Relaxed crystal structures

ErSi (Pnma), relaxed in r2SCAN:
{"group": "Pnma", "cell": {"a": 7.805, "b": 3.793, "c": 5.622}, "sites": [["Er", "4c", 0.1793, 0.25, 0.115], ["Si", "4c", 0.0382, 0.25, 0.6302]]}

TaSi (Pnma), relaxed in r2SCAN:
{"group": "Pnma", "cell": {"a": 6.404, "b": 3.82, "c": 4.95}, "sites": [["Ta", "4c", 0.1773, 0.25, 0.1278], ["Si", "4c", 0.0429, 0.25, 0.6378]]}
